Relaxed structures from a DFT study of Mn at the Σ5 (310)[001] symmetric tilt grain boundary in fcc Rh

They can include metastable forms and reference structures, such as a clean host or a free molecule. Learned potentials proposed many of the starting structures, and made any amorphous part.

A periodic cell (MnRh151, net moment 1.8 μB), relaxed in r2SCAN with the first 24 atoms held:
152
Lattice="7.6012 6.0093 0 -7.6012 6.0093 0 0 0 23.541" pbc="T T T"
Rh -1.9 2.79 0.584
Rh 1.9 2.79 0.584
Rh -1.9 8.799 0.584
Rh 1.9 8.799 0.584
Rh 0 0.885 0.99
Rh -3.801 6.894 0.99
Rh 0 6.894 0.99
Rh 3.801 6.894 0.99
Rh -5.701 5.105 1.767
Rh -1.9 5.105 1.767
Rh 1.9 5.105 1.767
Rh 5.701 5.105 1.767
Rh -1.9 2.1 21.774
Rh 1.9 2.1 21.774
Rh -1.9 8.109 21.774
Rh 1.9 8.109 21.774
Rh -3.8 3.89 22.551
Rh 0 3.889 22.551
Rh 3.8 3.89 22.551
Rh 0 9.899 22.551
Rh -5.701 5.795 22.957
Rh -1.9 5.795 22.957
Rh 1.9 5.794 22.957
Rh 5.701 5.795 22.957
Rh -3.801 3.297 2.267
Rh 0.001 3.3 2.264
Rh 3.801 3.297 2.269
Rh -0.001 9.309 2.264
Rh -1.893 1.504 2.857
Rh -5.699 7.511 2.855
Rh -1.899 7.511 2.855
Rh 1.895 7.513 2.856
Rh -3.801 5.694 3.484
Rh 0.001 5.693 3.485
Rh 3.8 5.703 3.473
Rh -0.002 11.702 3.484
Rh -1.9 3.89 4.11
Rh 1.901 3.891 4.113
Rh -1.902 9.9 4.113
Rh 1.9 9.899 4.109
Rh 0 2.094 4.683
Rh -3.8 8.104 4.695
Rh 0.002 8.103 4.682
Rh 3.801 8.102 4.689
Rh -5.699 6.311 5.264
Rh -1.904 6.311 5.265
Rh 1.899 6.311 5.263
Rh 5.701 6.31 5.263
Rh -3.802 4.492 5.884
Rh -0.001 4.504 5.888
Rh 3.799 4.499 5.885
Rh -0.002 10.513 5.887
Rh -1.9 2.688 6.508
Rh 1.901 2.69 6.51
Rh -1.905 8.699 6.511
Rh 1.895 8.698 6.509
Rh 0.005 0.903 7.084
Rh -3.804 6.912 7.091
Rh -0.012 6.913 7.084
Rh 3.797 6.9 7.085
Rh -5.705 5.112 7.659
Rh -1.902 5.113 7.66
Rh 1.908 5.108 7.658
Rh 5.689 5.108 7.659
Rh -3.803 3.306 8.289
Rh 0.008 3.306 8.287
Mn 3.798 3.294 8.326
Rh -0.012 9.315 8.287
Rh -5.701 7.505 8.925
Rh -1.908 7.506 8.924
Rh 1.896 7.498 8.918
Rh 5.699 7.498 8.918
Rh -3.803 5.713 9.504
Rh 0.007 5.701 9.504
Rh 3.798 5.709 9.497
Rh -0.013 11.71 9.505
Rh -1.899 3.896 9.997
Rh 1.888 3.898 9.999
Rh -1.894 9.907 9.999
Rh 1.894 9.905 9.996
Rh -0.004 2.103 10.792
Rh -3.803 8.101 10.801
Rh 0 8.113 10.79
Rh 3.799 8.128 10.797
Rh -5.713 6.204 11.187
Rh -1.894 6.205 11.187
Rh 1.904 6.214 11.186
Rh 5.691 6.214 11.186
Rh -1.903 3.227 12.354
Rh 1.9 3.225 12.353
Rh -1.906 9.233 12.353
Rh 1.896 9.237 12.354
Rh -3.807 5.125 12.76
Rh -0.002 5.125 12.763
Rh 3.795 5.125 12.764
Rh -0.011 11.134 12.763
Rh -5.705 6.917 13.533
Rh -1.906 6.917 13.533
Rh 1.897 6.918 13.535
Rh 5.695 6.918 13.535
Rh -0.002 2.712 14.035
Rh -3.805 8.721 14.036
Rh -0.004 8.721 14.036
Rh 3.797 8.723 14.037
Rh -1.903 4.509 14.624
Rh 1.897 4.509 14.624
Rh 5.695 4.509 14.623
Rh 1.894 10.518 14.624
Rh -0.003 0.314 15.251
Rh -3.804 6.323 15.25
Rh -0.003 6.323 15.251
Rh 3.798 6.323 15.252
Rh -1.901 2.119 15.88
Rh 1.9 2.118 15.88
Rh -1.902 8.127 15.88
Rh 1.899 8.128 15.88
Rh -3.803 3.914 16.456
Rh -0.002 3.913 16.456
Rh 3.799 3.913 16.457
Rh -0.002 9.922 16.456
Rh -5.705 5.704 17.033
Rh -1.903 5.704 17.033
Rh 1.897 5.704 17.033
Rh 5.698 5.704 17.032
Rh -0.002 1.504 17.655
Rh -3.803 7.513 17.655
Rh -0.002 7.513 17.655
Rh 3.799 7.514 17.654
Rh -1.902 3.313 18.278
Rh 1.899 3.313 18.278
Rh -1.901 9.322 18.278
Rh 1.899 9.322 18.278
Rh -3.803 5.104 18.855
Rh -0.003 5.104 18.855
Rh 3.798 5.103 18.855
Rh -0.003 11.113 18.855
Rh -5.704 6.899 19.43
Rh -1.904 6.899 19.43
Rh 1.897 6.898 19.43
Rh 5.697 6.899 19.43
Rh -0.002 2.694 20.059
Rh -3.802 8.703 20.059
Rh -0.002 8.703 20.059
Rh 3.799 8.703 20.059
Rh -5.701 4.509 20.688
Rh -1.901 4.509 20.688
Rh 1.9 4.509 20.687
Rh 5.701 4.509 20.688
Rh -0.001 0.295 21.273
Rh -3.801 6.305 21.273
Rh 0 6.304 21.273
Rh 3.8 6.304 21.272

A periodic cell (MnRh151, net moment 1.9 μB), relaxed in r2SCAN with the first 24 atoms held:
152
Lattice="7.6012 6.0093 0 -7.6012 6.0093 0 0 0 23.541" pbc="T T T"
Rh -1.9 2.79 0.584
Rh 1.9 2.79 0.584
Rh -1.9 8.799 0.584
Rh 1.9 8.799 0.584
Rh 0 0.885 0.99
Rh -3.801 6.894 0.99
Rh 0 6.894 0.99
Rh 3.801 6.894 0.99
Rh -5.701 5.105 1.767
Rh -1.9 5.105 1.767
Rh 1.9 5.105 1.767
Rh 5.701 5.105 1.767
Rh -1.9 2.1 21.774
Rh 1.9 2.1 21.774
Rh -1.9 8.109 21.774
Rh 1.9 8.109 21.774
Rh -3.8 3.89 22.551
Rh 0 3.889 22.551
Rh 3.8 3.89 22.551
Rh 0 9.899 22.551
Rh -5.701 5.795 22.957
Rh -1.9 5.795 22.957
Rh 1.9 5.794 22.957
Rh 5.701 5.795 22.957
Rh -3.8 3.298 2.267
Rh -0.001 3.297 2.267
Rh 3.801 3.299 2.268
Rh 0 9.308 2.268
Rh -1.899 1.502 2.861
Rh -5.7 7.512 2.853
Rh -1.899 7.512 2.854
Rh 1.901 7.511 2.853
Rh -3.801 5.697 3.483
Rh -0.001 5.696 3.483
Rh 3.801 5.696 3.484
Rh -0.002 11.706 3.484
Rh -1.901 3.892 4.111
Rh 1.9 3.893 4.109
Rh -1.901 9.899 4.114
Rh 1.899 9.902 4.109
Rh 0.003 2.096 4.692
Rh -3.801 8.105 4.689
Rh 0.001 8.105 4.689
Rh 3.797 8.105 4.692
Rh -5.703 6.309 5.265
Rh -1.901 6.317 5.266
Rh 1.9 6.309 5.265
Rh 5.7 6.316 5.263
Rh -3.801 4.506 5.886
Rh -0.003 4.506 5.886
Rh 3.8 4.501 5.892
Rh -0.003 10.51 5.892
Rh -1.903 2.697 6.513
Rh 1.886 2.69 6.496
Rh -1.903 8.707 6.521
Rh 1.91 8.699 6.495
Rh -0.006 0.899 7.089
Rh -3.802 6.915 7.087
Rh -0.006 6.916 7.087
Rh 3.799 6.908 7.089
Rh -5.704 5.117 7.662
Rh -1.903 5.115 7.662
Rh 1.897 5.117 7.663
Rh 5.698 5.104 7.668
Rh -3.806 3.309 8.291
Rh -0.001 3.31 8.291
Rh 3.793 3.308 8.301
Rh 0.002 9.318 8.301
Rh -5.694 7.513 8.919
Rh -1.905 7.519 8.923
Rh 1.885 7.514 8.919
Rh 5.697 7.494 8.925
Rh -3.805 5.712 9.505
Rh -0.003 5.712 9.506
Rh 3.794 5.716 9.498
Rh 0.001 11.726 9.498
Rh -1.904 3.902 10.001
Rh 1.904 3.905 10.005
Mn -1.904 9.927 10.003
Rh 1.891 9.915 10.005
Rh -0.004 2.111 10.788
Rh -3.8 8.117 10.794
Rh -0.005 8.115 10.792
Rh 3.802 8.12 10.787
Rh -5.705 6.223 11.19
Rh -1.904 6.221 11.183
Rh 1.899 6.223 11.19
Rh 5.697 6.188 11.179
Rh -1.903 9.248 12.328
Rh -1.904 3.222 12.354
Rh 1.89 3.219 12.356
Rh 1.904 9.229 12.356
Rh -3.806 5.123 12.757
Rh -0.008 5.123 12.757
Rh 3.786 5.118 12.752
Rh 0.001 11.127 12.752
Rh -5.706 6.913 13.539
Rh -1.905 6.916 13.531
Rh 1.896 6.913 13.539
Rh 5.697 6.91 13.531
Rh -0.006 2.709 14.038
Rh -3.803 8.72 14.026
Rh -0.005 8.721 14.026
Rh 3.799 8.718 14.038
Rh -1.904 4.507 14.623
Rh 1.895 4.505 14.622
Rh 5.697 4.506 14.616
Rh 1.897 10.515 14.622
Rh -0.004 0.309 15.249
Rh -3.802 6.322 15.249
Rh -0.005 6.322 15.248
Rh 3.799 6.318 15.249
Rh -1.902 2.116 15.879
Rh 1.901 2.116 15.878
Rh -1.902 8.127 15.876
Rh 1.897 8.126 15.879
Rh -3.802 3.911 16.456
Rh -0.002 3.911 16.456
Rh 3.799 3.911 16.453
Rh -0.002 9.92 16.453
Rh -5.703 5.702 17.031
Rh -1.904 5.703 17.031
Rh 1.897 5.702 17.031
Rh 5.697 5.702 17.03
Rh -0.001 1.502 17.653
Rh -3.803 7.512 17.653
Rh -0.003 7.512 17.653
Rh 3.797 7.511 17.653
Rh -1.901 3.311 18.277
Rh 1.899 3.312 18.277
Rh -1.902 9.321 18.276
Rh 1.899 9.321 18.277
Rh -3.803 5.102 18.854
Rh -0.002 5.102 18.854
Rh 3.798 5.102 18.854
Rh -0.002 11.112 18.853
Rh -5.704 6.898 19.429
Rh -1.904 6.898 19.429
Rh 1.896 6.898 19.429
Rh 5.697 6.898 19.427
Rh -0.002 2.693 20.058
Rh -3.802 8.702 20.058
Rh -0.002 8.702 20.058
Rh 3.799 8.702 20.058
Rh -5.701 4.508 20.687
Rh -1.9 4.508 20.687
Rh 1.9 4.508 20.687
Rh 5.7 4.508 20.687
Rh -0.001 0.294 21.271
Rh -3.801 6.304 21.273
Rh -0.001 6.304 21.273
Rh 3.8 6.303 21.272

A periodic cell (MnRh151, net moment 2.3 μB), relaxed in r2SCAN with the first 24 atoms held:
152
Lattice="7.6012 6.0093 0 -7.6012 6.0093 0 0 0 23.541" pbc="T T T"
Rh -1.9 2.79 0.584
Rh 1.9 2.79 0.584
Rh -1.9 8.799 0.584
Rh 1.9 8.799 0.584
Rh 0 0.885 0.99
Rh -3.801 6.894 0.99
Rh 0 6.894 0.99
Rh 3.801 6.894 0.99
Rh -5.701 5.105 1.767
Rh -1.9 5.105 1.767
Rh 1.9 5.105 1.767
Rh 5.701 5.105 1.767
Rh -1.9 2.1 21.774
Rh 1.9 2.1 21.774
Rh -1.9 8.109 21.774
Rh 1.9 8.109 21.774
Rh -3.8 3.89 22.551
Rh 0 3.889 22.551
Rh 3.8 3.89 22.551
Rh 0 9.899 22.551
Rh -5.701 5.795 22.957
Rh -1.9 5.795 22.957
Rh 1.9 5.794 22.957
Rh 5.701 5.795 22.957
Rh -3.801 3.299 2.267
Rh 0 3.3 2.267
Rh 3.801 3.3 2.265
Rh 0 9.309 2.266
Rh -1.899 1.504 2.853
Rh 1.902 1.504 2.851
Rh -1.899 7.512 2.855
Rh 1.9 7.513 2.851
Rh -3.802 5.697 3.484
Rh -0.001 5.698 3.485
Rh 3.797 5.699 3.483
Rh 0.002 11.709 3.483
Rh -1.901 3.894 4.114
Rh 1.901 3.89 4.111
Rh -1.901 9.908 4.106
Rh 1.898 9.898 4.111
Rh 0 2.097 4.685
Rh -3.801 8.106 4.688
Rh 0 8.105 4.688
Rh 3.801 8.106 4.685
Rh -5.708 6.313 5.255
Rh -1.902 6.318 5.269
Rh 1.907 6.314 5.255
Rh 5.7 6.317 5.267
Rh -3.801 4.506 5.886
Rh -0.004 4.506 5.887
Rh 3.798 4.503 5.888
Rh -0.001 10.513 5.887
Rh -1.903 2.69 6.506
Rh 1.897 2.7 6.508
Rh -1.903 8.701 6.502
Rh 1.898 8.709 6.508
Rh -0.001 0.904 7.086
Rh -3.807 6.913 7.087
Rh -0.001 6.913 7.088
Rh 3.794 6.913 7.087
Rh -5.697 5.124 7.659
Rh -1.904 5.128 7.667
Rh 1.89 5.124 7.659
Rh 5.698 5.109 7.664
Rh -3.804 3.318 8.289
Rh -0.003 3.318 8.29
Rh 3.803 3.309 8.291
Rh -0.008 9.318 8.29
Rh -5.699 7.509 8.916
Mn -1.904 7.514 8.898
Rh 1.89 7.509 8.917
Rh 5.697 7.511 8.919
Rh -3.796 5.724 9.512
Rh -0.011 5.724 9.511
Rh 3.798 5.712 9.502
Rh -0.003 11.723 9.502
Rh -1.903 3.918 10.003
Rh 1.904 3.908 10.007
Rh -1.903 9.909 9.999
Rh 1.891 9.918 10.007
Rh -0.004 2.12 10.779
Rh -3.806 8.134 10.778
Rh -0.001 8.135 10.776
Rh 3.8 8.13 10.779
Rh -5.709 6.226 11.188
Rh -1.904 6.239 11.18
Rh 1.902 6.227 11.188
Rh 5.698 6.222 11.189
Rh -1.904 3.215 12.353
Rh 1.894 3.215 12.357
Rh -1.904 9.219 12.353
Rh 1.899 9.223 12.356
Rh -3.812 5.114 12.754
Rh -0.002 5.114 12.755
Rh 3.795 5.115 12.756
Rh -0.008 11.124 12.756
Rh -5.707 6.908 13.54
Rh -1.905 6.904 13.54
Rh 1.896 6.908 13.54
Rh 5.696 6.91 13.538
Rh -0.006 2.705 14.04
Rh -3.805 8.713 14.039
Rh -0.003 8.713 14.04
Rh 3.799 8.714 14.04
Rh -1.905 4.5 14.622
Rh 1.896 4.501 14.625
Rh -1.905 10.509 14.62
Rh 1.895 10.51 14.624
Rh -0.004 0.307 15.253
Rh -3.803 6.314 15.252
Rh -0.004 6.314 15.252
Rh 3.798 6.316 15.253
Rh -1.902 2.112 15.883
Rh 1.899 2.111 15.882
Rh -1.902 8.121 15.881
Rh 1.9 8.121 15.882
Rh -3.803 3.907 16.457
Rh -0.002 3.907 16.458
Rh 3.798 3.908 16.455
Rh -0.002 9.917 16.455
Rh -5.705 5.698 17.033
Rh -1.904 5.698 17.033
Rh 1.897 5.699 17.034
Rh 5.697 5.698 17.033
Rh -0.003 1.499 17.657
Rh -3.804 7.508 17.655
Rh -0.002 7.508 17.656
Rh 3.798 7.508 17.657
Rh -1.902 3.309 18.279
Rh 1.899 3.309 18.278
Rh -1.902 9.317 18.277
Rh 1.899 9.318 18.278
Rh -3.804 5.1 18.855
Rh -0.003 5.1 18.855
Rh 3.798 5.1 18.855
Rh -0.003 11.109 18.855
Rh -5.705 6.896 19.431
Rh -1.904 6.896 19.43
Rh 1.897 6.895 19.431
Rh 5.697 6.895 19.43
Rh -0.002 2.692 20.059
Rh -3.803 8.7 20.059
Rh -0.002 8.701 20.059
Rh 3.799 8.701 20.059
Rh -5.701 4.507 20.688
Rh -1.901 4.507 20.688
Rh 1.9 4.507 20.688
Rh 5.701 4.507 20.688
Rh -0.001 0.294 21.273
Rh -3.801 6.303 21.273
Rh -0.001 6.303 21.273
Rh 3.8 6.303 21.274

A periodic cell (MnRh151, net moment 2 μB), relaxed in r2SCAN with the first 24 atoms held:
152
Lattice="7.6012 6.0093 0 -7.6012 6.0093 0 0 0 23.541" pbc="T T T"
Rh -1.9 2.79 0.584
Rh 1.9 2.79 0.584
Rh -1.9 8.799 0.584
Rh 1.9 8.799 0.584
Rh 0 0.885 0.99
Rh -3.801 6.894 0.99
Rh 0 6.894 0.99
Rh 3.801 6.894 0.99
Rh -5.701 5.105 1.767
Rh -1.9 5.105 1.767
Rh 1.9 5.105 1.767
Rh 5.701 5.105 1.767
Rh -1.9 2.1 21.774
Rh 1.9 2.1 21.774
Rh -1.9 8.109 21.774
Rh 1.9 8.109 21.774
Rh -3.8 3.89 22.551
Rh 0 3.889 22.551
Rh 3.8 3.89 22.551
Rh 0 9.899 22.551
Rh -5.701 5.795 22.957
Rh -1.9 5.795 22.957
Rh 1.9 5.794 22.957
Rh 5.701 5.795 22.957
Rh -3.801 3.298 2.273
Rh 0 3.299 2.267
Rh 3.8 3.299 2.267
Rh 0 9.308 2.266
Rh -1.898 1.504 2.853
Rh 1.901 1.504 2.853
Rh -1.899 7.513 2.854
Rh 1.9 7.513 2.853
Rh -3.802 5.698 3.482
Rh 0.001 5.699 3.481
Rh 3.8 5.696 3.485
Rh -0.003 11.708 3.482
Rh -1.896 3.896 4.113
Rh 1.9 3.892 4.112
Rh -1.902 9.902 4.113
Rh 1.895 9.905 4.113
Rh -0.002 2.096 4.69
Rh -3.8 8.105 4.687
Rh 0.002 8.105 4.69
Rh 3.801 8.114 4.672
Rh -5.704 6.316 5.262
Rh -1.9 6.315 5.262
Rh 1.902 6.316 5.267
Rh 5.697 6.316 5.267
Rh -3.803 4.508 5.888
Rh -0.003 4.506 5.883
Rh 3.799 4.505 5.894
Rh 0 10.515 5.883
Rh -1.906 2.694 6.508
Rh 1.9 2.696 6.508
Rh -1.906 8.704 6.508
Rh 1.9 8.703 6.508
Rh -0.006 0.906 7.086
Rh -3.805 6.905 7.081
Rh -0.001 6.916 7.087
Rh 3.797 6.914 7.089
Rh -5.707 5.113 7.66
Rh -1.901 5.114 7.659
Rh 1.906 5.118 7.665
Rh 5.688 5.118 7.666
Rh -3.804 3.306 8.294
Rh 0.003 3.317 8.285
Rh 3.797 3.306 8.298
Rh -0.009 9.326 8.285
Rh 1.894 1.499 8.916
Rh -1.904 7.508 8.916
Rh 1.911 7.503 8.921
Rh 5.681 7.503 8.921
Rh -3.804 5.712 9.501
Rh 0.005 5.715 9.504
Mn 3.796 5.704 9.544
Rh -0.012 11.724 9.505
Rh -1.9 3.906 10.005
Rh 1.883 3.909 10.007
Rh -1.891 9.919 10.007
Rh 1.893 9.915 10.005
Rh -0.012 2.109 10.782
Rh -3.803 8.136 10.773
Rh 0.008 8.119 10.781
Rh 3.798 8.147 10.805
Rh -5.706 6.224 11.185
Rh -1.902 6.224 11.185
Rh 1.894 6.225 11.183
Rh 5.7 6.224 11.182
Rh -1.897 3.216 12.357
Rh 1.896 3.215 12.358
Rh -1.902 9.224 12.358
Rh 1.891 9.226 12.357
Rh -3.807 5.121 12.755
Rh -0.008 5.113 12.759
Rh 3.794 5.119 12.752
Rh -0.004 11.122 12.759
Rh -5.705 6.909 13.538
Rh -1.906 6.908 13.538
Rh 1.901 6.907 13.54
Rh 5.691 6.906 13.539
Rh -0.003 2.704 14.039
Rh -3.804 8.716 14.039
Rh -0.004 8.713 14.039
Rh 3.797 8.714 14.032
Rh -1.906 4.502 14.624
Rh 1.895 4.501 14.625
Rh -1.904 10.51 14.625
Rh 1.897 10.511 14.624
Rh -0.004 0.307 15.251
Rh -3.803 6.316 15.253
Rh -0.002 6.317 15.251
Rh 3.797 6.315 15.254
Rh -1.902 2.113 15.881
Rh 1.9 2.112 15.882
Rh -1.901 8.121 15.881
Rh 1.9 8.123 15.881
Rh -3.802 3.908 16.455
Rh -0.003 3.908 16.457
Rh 3.799 3.908 16.457
Rh -0.001 9.917 16.457
Rh -5.704 5.699 17.034
Rh -1.903 5.699 17.034
Rh 1.897 5.699 17.034
Rh 5.698 5.699 17.034
Rh -0.002 1.5 17.656
Rh -3.803 7.509 17.656
Rh -0.002 7.508 17.656
Rh 3.798 7.509 17.656
Rh -1.902 3.309 18.278
Rh 1.899 3.309 18.278
Rh -1.901 9.319 18.278
Rh 1.899 9.318 18.277
Rh -3.803 5.1 18.855
Rh -0.003 5.101 18.855
Rh 3.798 5.1 18.855
Rh -0.002 11.11 18.855
Rh -5.704 6.896 19.43
Rh -1.904 6.896 19.43
Rh 1.897 6.896 19.431
Rh 5.697 6.896 19.431
Rh -0.002 2.692 20.059
Rh -3.802 8.701 20.059
Rh -0.002 8.701 20.059
Rh 3.799 8.701 20.059
Rh -5.701 4.507 20.688
Rh -1.9 4.507 20.688
Rh 1.9 4.507 20.688
Rh 5.701 4.507 20.688
Rh 0 0.293 21.273
Rh -3.801 6.303 21.273
Rh -0.001 6.303 21.273
Rh 3.8 6.303 21.274

A periodic cell (MnRh151, net moment 2.1 μB), relaxed in r2SCAN with the first 24 atoms held:
152
Lattice="7.6012 6.0093 0 -7.6012 6.0093 0 0 0 23.541" pbc="T T T"
Rh -1.9 2.79 0.584
Rh 1.9 2.79 0.584
Rh -1.9 8.799 0.584
Rh 1.9 8.799 0.584
Rh 0 0.885 0.99
Rh -3.801 6.894 0.99
Rh 0 6.894 0.99
Rh 3.801 6.894 0.99
Rh -5.701 5.105 1.767
Rh -1.9 5.105 1.767
Rh 1.9 5.105 1.767
Rh 5.701 5.105 1.767
Rh -1.9 2.1 21.774
Rh 1.9 2.1 21.774
Rh -1.9 8.109 21.774
Rh 1.9 8.109 21.774
Rh -3.8 3.89 22.551
Rh 0 3.889 22.551
Rh 3.8 3.89 22.551
Rh 0 9.899 22.551
Rh -5.701 5.795 22.957
Rh -1.9 5.795 22.957
Rh 1.9 5.794 22.957
Rh 5.701 5.795 22.957
Rh -3.801 3.299 2.267
Rh 0 3.3 2.268
Rh 3.8 3.297 2.268
Rh 0.001 9.307 2.268
Rh -1.899 1.505 2.854
Rh 1.901 1.503 2.853
Rh -1.899 7.514 2.855
Rh 1.902 7.512 2.853
Rh -3.8 5.697 3.483
Rh -0.002 5.697 3.483
Rh 3.801 5.697 3.483
Rh -0.002 11.706 3.483
Rh -1.901 3.894 4.112
Rh 1.899 3.893 4.111
Rh -1.901 9.902 4.12
Rh 1.901 9.902 4.112
Rh 0.001 2.097 4.687
Rh -3.801 8.107 4.687
Rh 0.001 8.107 4.688
Rh 3.801 8.107 4.687
Rh -5.7 6.318 5.261
Rh -1.901 6.314 5.266
Rh 1.898 6.318 5.262
Rh 5.7 6.317 5.264
Rh -3.802 4.507 5.889
Rh -0.002 4.507 5.889
Rh 3.793 4.508 5.891
Rh 0.004 10.517 5.89
Rh -1.903 2.698 6.509
Rh 1.899 2.693 6.511
Rh -1.903 8.713 6.501
Rh 1.897 8.703 6.512
Rh -0.002 0.908 7.083
Rh -3.801 6.914 7.094
Rh -0.007 6.914 7.094
Rh 3.795 6.917 7.083
Rh -5.706 5.119 7.656
Rh -1.903 5.122 7.676
Rh 1.899 5.119 7.656
Rh 5.698 5.122 7.665
Rh -3.8 3.319 8.294
Rh -0.006 3.319 8.294
Rh 3.796 3.311 8.294
Rh -0.001 9.321 8.293
Rh 1.898 1.503 8.922
Rh -1.905 7.51 8.912
Rh 1.893 7.512 8.923
Rh 5.696 7.497 8.911
Rh -3.796 5.707 9.527
Rh -0.013 5.707 9.528
Rh 3.796 5.713 9.502
Rh -0.002 11.723 9.502
Rh -1.904 3.901 9.997
Rh 1.893 3.912 10.006
Rh -1.904 9.91 10.005
Rh 1.9 9.921 10.005
Rh -0.001 2.111 10.784
Rh -3.804 8.127 10.793
Rh -0.001 8.128 10.794
Rh 3.797 8.121 10.784
Rh -5.709 6.228 11.185
Mn -1.904 6.233 11.206
Rh 1.902 6.229 11.185
Rh 5.697 6.22 11.185
Rh -1.903 3.223 12.35
Rh 1.894 3.214 12.354
Rh -1.903 9.218 12.354
Rh 1.901 9.224 12.354
Rh -3.814 5.12 12.742
Rh 0.002 5.118 12.743
Rh 3.795 5.114 12.753
Rh -0.007 11.123 12.754
Rh -5.711 6.909 13.538
Rh -1.905 6.901 13.535
Rh 1.901 6.909 13.538
Rh 5.697 6.909 13.535
Rh -0.007 2.704 14.035
Rh -3.806 8.714 14.033
Rh -0.002 8.715 14.033
Rh 3.801 8.714 14.034
Rh -1.905 4.505 14.613
Rh 1.898 4.501 14.625
Rh -1.905 10.509 14.622
Rh 1.895 10.51 14.624
Rh -3.803 6.314 15.243
Rh -0.003 6.314 15.242
Rh -0.004 0.308 15.251
Rh 3.799 6.318 15.251
Rh -1.901 2.112 15.88
Rh 1.9 2.11 15.879
Rh -1.901 8.129 15.886
Rh 1.899 8.12 15.879
Rh -3.802 3.909 16.453
Rh -0.003 3.909 16.454
Rh 3.794 3.909 16.451
Rh 0.003 9.918 16.451
Rh -5.704 5.699 17.034
Rh -1.904 5.702 17.028
Rh 1.897 5.699 17.033
Rh 5.698 5.698 17.032
Rh -0.003 1.5 17.654
Rh -3.804 7.508 17.654
Rh -0.001 7.508 17.654
Rh 3.799 7.509 17.654
Rh -1.902 3.31 18.277
Rh 1.898 3.308 18.277
Rh -1.902 9.317 18.27
Rh 1.901 9.318 18.277
Rh -3.803 5.101 18.853
Rh -0.003 5.101 18.853
Rh 3.798 5.099 18.854
Rh -0.002 11.109 18.854
Rh -5.705 6.896 19.43
Rh -1.904 6.896 19.429
Rh 1.897 6.896 19.43
Rh 5.697 6.896 19.429
Rh -0.002 2.692 20.058
Rh -3.803 8.7 20.059
Rh -0.001 8.701 20.058
Rh 3.799 8.701 20.058
Rh -5.701 4.507 20.688
Rh -1.901 4.507 20.687
Rh 1.899 4.508 20.687
Rh 5.701 4.506 20.683
Rh -0.001 0.293 21.273
Rh -3.801 6.303 21.273
Rh -0.001 6.303 21.273
Rh 3.801 6.301 21.273
